Relaxed structures: R-3m ScAlCO(01-12) on P213 RuSi(100)

2 cells of ScAlCO(01-12) on 3 of RuSi(100), with [2-1-10] along [011]; the film is strained by +1.7% and −2.2% in the plane and +0.5% along its normal. The learned potential PET-MAD placed the film on the substrate, for up to three pairs of terminations. DFT then relaxed up to 6 Å on each side of the interface, with the rest of the substrate held and the rest of the film rigid, and the same atoms of each slab alone.

The interface (32 Al, 32 C, 32 O, 60 Ru, 32 Sc and 60 Si atoms), relaxed in r2SCAN+rVV10:
248
Lattice="4.7012 4.7012 0 -9.4023 4.7012 0 0 0 60.48" pbc="T T F"
Ru 0.489 2.013 7.784
Si -1.817 2.802 7.815
Ru -4.212 6.714 7.784
Ru 0.489 6.714 7.784
Si -6.518 7.503 7.815
Si -1.817 7.503 7.815
Si -4.279 4.338 8.511
Si 0.423 4.338 8.511
Si -4.279 9.039 8.511
Ru -6.551 5.182 8.666
Ru -1.85 5.182 8.666
Ru 2.851 5.182 8.666
Si -0.424 1.938 10.005
Ru -2.861 2.915 9.999
Ru 1.84 2.915 9.999
Si -5.126 6.639 10.005
Si -0.424 6.639 10.005
Ru -2.861 7.616 9.999
Si -7.449 5.135 10.879
Si -2.748 5.135 10.879
Si 1.954 5.135 10.879
Ru -5.251 4.15 11.018
Ru -0.55 4.15 11.018
Ru -5.251 8.851 11.018
Ru 0.548 1.786 12.237
Ru -4.153 6.488 12.237
Ru 0.548 6.488 12.237
Si -1.935 2.766 12.39
Si 2.766 2.766 12.39
Si -1.935 7.467 12.39
Si -4.288 4.288 13.21
Si 0.413 4.288 13.21
Si -4.288 8.99 13.21
Ru -6.487 5.266 13.362
Ru -1.786 5.266 13.362
Ru 2.915 5.266 13.362
Ru -2.915 2.915 14.583
Ru 1.786 2.915 14.583
Ru -2.915 7.616 14.583
Si -0.413 1.938 14.735
Si -5.114 6.639 14.735
Si -0.413 6.639 14.735
Si -7.465 5.114 15.56
Si -2.763 5.114 15.56
Si 1.938 5.114 15.56
Ru -5.266 4.136 15.712
Ru -0.565 4.136 15.712
Ru 4.136 4.136 15.712
Ru 0.565 1.786 16.933
Ru -4.136 6.487 16.933
Ru 0.565 6.487 16.933
Si -1.938 2.763 17.085
Si 2.763 2.763 17.085
Si -1.938 7.465 17.085
Si -4.288 4.288 17.911
Si 0.413 4.288 17.911
Si -4.288 8.99 17.911
Ru -6.487 5.266 18.063
Ru -1.786 5.266 18.063
Ru 2.915 5.266 18.063
Ru -2.915 2.915 19.284
Ru 1.786 2.915 19.284
Ru -2.915 7.616 19.284
Si -0.413 1.938 19.436
Si -5.114 6.639 19.436
Si -0.413 6.639 19.436
Si -7.465 5.114 20.262
Si -2.763 5.114 20.262
Si 1.938 5.114 20.262
Ru -5.266 4.136 20.414
Ru -0.565 4.136 20.414
Ru 4.136 4.136 20.414
Ru 0.565 1.786 21.635
Ru -4.136 6.487 21.635
Ru 0.565 6.487 21.635
Si -1.938 2.763 21.787
Si 2.763 2.763 21.787
Si -1.938 7.465 21.787
Si -4.288 4.288 22.612
Si 0.413 4.288 22.612
Si -4.288 8.99 22.612
Ru -6.487 5.266 22.764
Ru -1.786 5.266 22.764
Ru 2.915 5.266 22.764
Ru -2.915 2.915 23.985
Ru 1.786 2.915 23.985
Ru -2.915 7.616 23.985
Si -0.413 1.938 24.137
Si -5.114 6.639 24.137
Si -0.413 6.639 24.137
Si -7.473 5.117 24.973
Si -2.774 5.105 24.964
Si 1.956 5.125 24.975
Ru -5.269 4.111 25.083
Ru -0.553 4.137 25.094
Ru 4.139 4.153 25.125
Ru 0.579 1.827 26.333
Ru -4.167 6.447 26.296
Ru 0.576 6.513 26.329
Si -6.608 7.484 26.516
Si -1.993 7.48 26.461
Si -1.906 2.814 26.564
Si -4.342 4.255 27.308
Si 0.549 4.278 27.252
Si -4.282 9.004 27.346
Ru -1.804 5.24 27.379
Ru -6.549 5.25 27.362
Ru 2.966 5.32 27.482
Ru -3.044 7.516 28.637
Ru 1.925 2.822 28.723
Si -0.391 6.586 28.653
Ru -2.878 2.977 28.8
Si -0.268 1.862 28.968
Si -5.275 6.639 29.087
Ru -0.255 4.297 29.544
Si -3.287 5.297 29.498
Ru -5.439 4.089 29.583
Si -7.582 5.131 29.598
Si 2.1 5.296 29.693
Ru 4.293 4.313 30.063
Al 0.036 6.201 31.14
Al -2.114 3.819 31.153
C -2.759 1.96 31.296
O -3.115 5.321 31.262
O -1.034 7.562 31.387
C -0.294 4.292 31.66
Sc -3.127 7.442 31.817
Sc -0.158 1.967 31.972
Sc 2.031 4.241 32.114
Sc -5.217 4.714 32.174
C 4.391 4.399 32.521
C 1.956 2.139 32.815
O -4.362 6.293 33.244
O -6.814 3.891 33.323
Al -2.876 2.255 33.455
Al -0.526 4.583 33.567
Al -8.042 5.112 33.609
Al -5.673 7.435 33.581
O -4.095 3.577 33.706
O -1.704 5.841 33.949
C -1.093 2.776 34.218
C 1.294 5.181 34.217
Sc -3.452 5.302 34.84
Sc -1.126 7.578 34.833
Sc 1.205 2.886 34.924
Sc 3.536 5.27 34.924
C -8.301 5.339 35.579
C -5.908 7.69 35.564
O -5.212 4.635 35.976
O -2.862 7.01 36.006
Al -1.348 3.091 36.219
Al 1.012 5.451 36.222
Al -6.457 5.872 36.343
Al -4.117 8.237 36.355
O -2.579 4.358 36.558
O -0.229 6.709 36.558
C -1.911 1.317 37.005
C 0.439 3.667 37.005
Sc 0.394 1.371 37.668
Sc -4.305 3.722 37.668
Sc 2.745 3.722 37.668
Sc -1.954 6.073 37.668
C -6.704 6.125 38.334
C -4.353 8.475 38.334
O -6.031 3.087 38.778
O -3.68 5.438 38.778
Al -2.147 1.544 39.001
Al 0.204 3.895 39.001
Al -7.279 4.361 39.132
Al -4.929 6.712 39.132
O -3.392 2.82 39.354
O -1.042 5.171 39.354
C -0.373 2.13 39.8
C 1.977 4.48 39.8
Sc 1.932 2.184 40.464
Sc -2.767 4.535 40.464
Sc 4.283 4.534 40.464
Sc -0.416 6.886 40.464
C -7.516 4.587 41.129
C -5.166 6.937 41.129
O -4.493 3.9 41.574
O -2.142 6.251 41.574
Al -0.609 2.357 41.796
Al 1.741 4.707 41.796
Al -5.741 5.174 41.928
Al -3.391 7.524 41.928
O -1.854 3.633 42.149
O 0.496 5.984 42.149
C 1.165 2.942 42.596
C 3.515 5.293 42.596
Sc -3.58 2.997 43.259
Sc -8.283 5.347 43.259
Sc -1.229 5.348 43.259
Sc -5.932 7.698 43.259
C -5.979 5.399 43.925
C -3.628 7.75 43.925
O -2.955 4.713 44.369
O -0.604 7.064 44.369
Al -1.422 0.819 44.592
Al 0.929 3.169 44.592
Al -6.554 3.636 44.723
Al -4.204 5.987 44.723
O -2.667 2.095 44.945
O -0.316 4.446 44.945
C 0.352 1.404 45.391
C 2.702 3.755 45.391
Sc -2.042 3.81 46.055
Sc -6.745 6.16 46.055
Sc 0.309 6.16 46.055
Sc -4.394 8.51 46.055
C -6.791 3.862 46.72
C -4.441 6.212 46.72
O -3.768 3.175 47.165
O -1.417 5.526 47.165
Al 0.116 1.632 47.387
Al 2.466 3.982 47.387
Al -5.016 4.449 47.519
Al -2.666 6.799 47.519
O -1.133 2.894 47.731
O 1.218 5.245 47.731
C 1.882 2.223 48.175
C 4.233 4.574 48.175
Sc -2.807 2.221 48.82
Sc -7.573 4.64 48.834
Sc -0.457 4.571 48.82
Sc -5.223 6.991 48.834
C -5.256 4.674 49.531
C -2.905 7.024 49.531
O -2.206 3.973 49.949
O 0.145 6.323 49.949
Al 1.684 2.433 50.205
Al 4.034 4.783 50.205
Al -3.479 5.248 50.27
Al -1.129 7.599 50.27
O -1.926 1.343 50.52
O 0.425 3.693 50.52
C -8.248 5.313 50.953
C -5.897 7.664 50.953
Sc -1.343 3.111 51.611
Sc -6.08 5.494 51.615
Sc 1.007 5.462 51.611
Sc -3.729 7.845 51.615
C -6.021 3.095 52.303
C -3.67 5.446 52.303
O -2.989 2.408 52.678
O -0.638 4.758 52.678
Al -4.238 3.662 52.753
Al -1.888 6.013 52.753

The strained slab of R-3m ScAlCO(01-12) alone (32 Al, 32 C, 32 O and 32 Sc atoms), relaxed in r2SCAN+rVV10:
128
Lattice="4.7012 4.7012 0 -9.4023 4.7012 0 0 0 35.84" pbc="T T F"
Al -2.059 3.942 7.039
Al 0.251 6.251 7.039
O -3.297 5.205 7.122
O -1.012 7.49 7.121
C -2.674 2.165 7.484
C -0.248 4.44 7.47
Sc -0.216 2.078 8.172
Sc -4.908 4.4 8.164
Sc 2.116 4.41 8.172
Sc -2.699 6.893 8.188
C 1.929 2.264 8.843
C 4.318 4.577 8.821
O -6.7 3.901 9.28
O -4.407 6.193 9.281
Al -2.822 2.313 9.508
Al -0.482 4.676 9.497
Al -7.972 5.136 9.588
Al -5.643 7.464 9.589
O -1.759 5.956 9.81
O -4.085 3.578 9.866
C -1.045 2.889 10.25
C 1.305 5.236 10.25
Sc -1.08 0.571 10.944
Sc 1.26 2.933 10.947
Sc -5.84 2.989 10.958
Sc -3.488 5.333 10.956
C -8.202 5.346 11.613
C -5.852 7.698 11.613
O -5.177 4.676 12.058
O -2.826 7.023 12.052
Al -1.293 3.13 12.257
Al 1.06 5.482 12.257
Al -6.431 5.928 12.41
Al -4.079 8.276 12.41
O -2.536 4.394 12.614
O -0.186 6.745 12.614
C -1.868 1.353 13.06
C 0.483 3.704 13.06
Sc 0.438 1.407 13.724
Sc -4.261 3.759 13.724
Sc 2.788 3.758 13.724
Sc -1.911 6.109 13.724
C -6.661 6.161 14.39
C -4.31 8.511 14.39
O -5.988 3.124 14.834
O -3.637 5.474 14.834
Al -2.104 1.58 15.056
Al 0.247 3.931 15.056
Al -7.236 4.397 15.188
Al -4.886 6.748 15.188
O -3.349 2.856 15.41
O -0.998 5.207 15.41
C -0.33 2.166 15.856
C 2.02 4.516 15.856
Sc 1.975 2.22 16.52
Sc -2.724 4.571 16.52
Sc 4.326 4.571 16.52
Sc -0.373 6.922 16.52
C -7.473 4.623 17.185
C -5.123 6.974 17.185
O -4.45 3.936 17.63
O -2.099 6.287 17.63
Al -0.566 2.393 17.852
Al 1.785 4.743 17.852
Al -5.698 5.21 17.984
Al -3.348 7.56 17.984
O -1.811 3.669 18.205
O 0.539 6.02 18.205
C -1.143 0.628 18.652
C 1.208 2.978 18.652
Sc -3.536 3.033 19.315
Sc -8.24 5.383 19.315
Sc -1.186 5.384 19.315
Sc -5.889 7.734 19.315
C -5.936 5.436 19.981
C -3.585 7.786 19.981
O -2.912 4.749 20.425
O -0.561 7.1 20.425
Al -1.379 0.855 20.647
Al 0.972 3.206 20.647
Al -6.511 3.672 20.779
Al -4.16 6.023 20.779
O -2.624 2.131 21.001
O -0.273 4.482 21.001
C 0.395 1.441 21.447
C 2.746 3.791 21.447
Sc -1.998 3.846 22.11
Sc -6.702 6.196 22.111
Sc 0.352 6.197 22.11
Sc -4.351 8.547 22.111
C -6.748 3.898 22.776
C -4.398 6.248 22.776
O -3.725 3.211 23.221
O -1.374 5.562 23.221
Al 0.159 1.668 23.443
Al 2.51 4.018 23.443
Al -4.973 4.485 23.575
Al -2.623 6.835 23.575
O -1.09 2.93 23.787
O 1.261 5.281 23.787
C 1.925 2.259 24.23
C 4.276 4.61 24.23
Sc -2.764 2.257 24.876
Sc -0.414 4.608 24.876
Sc -7.53 4.676 24.89
Sc -5.179 7.027 24.89
C -5.212 4.71 25.587
C -2.862 7.061 25.587
O -2.163 4.009 26.005
O 0.188 6.36 26.005
Al 1.727 2.469 26.261
Al -5.787 2.934 26.326
Al 4.077 4.819 26.261
Al -3.436 5.284 26.326
O -1.882 1.379 26.575
O 0.468 3.729 26.575
C -8.205 5.349 27.009
C -5.854 7.7 27.009
Sc -1.3 3.148 27.666
Sc -6.037 5.53 27.671
Sc 1.051 5.498 27.666
Sc -3.686 7.881 27.671
C -5.977 3.131 28.359
C -3.627 5.482 28.359
O -2.946 2.444 28.734
O -0.595 4.794 28.734
Al -4.195 3.698 28.809
Al -1.844 6.049 28.809
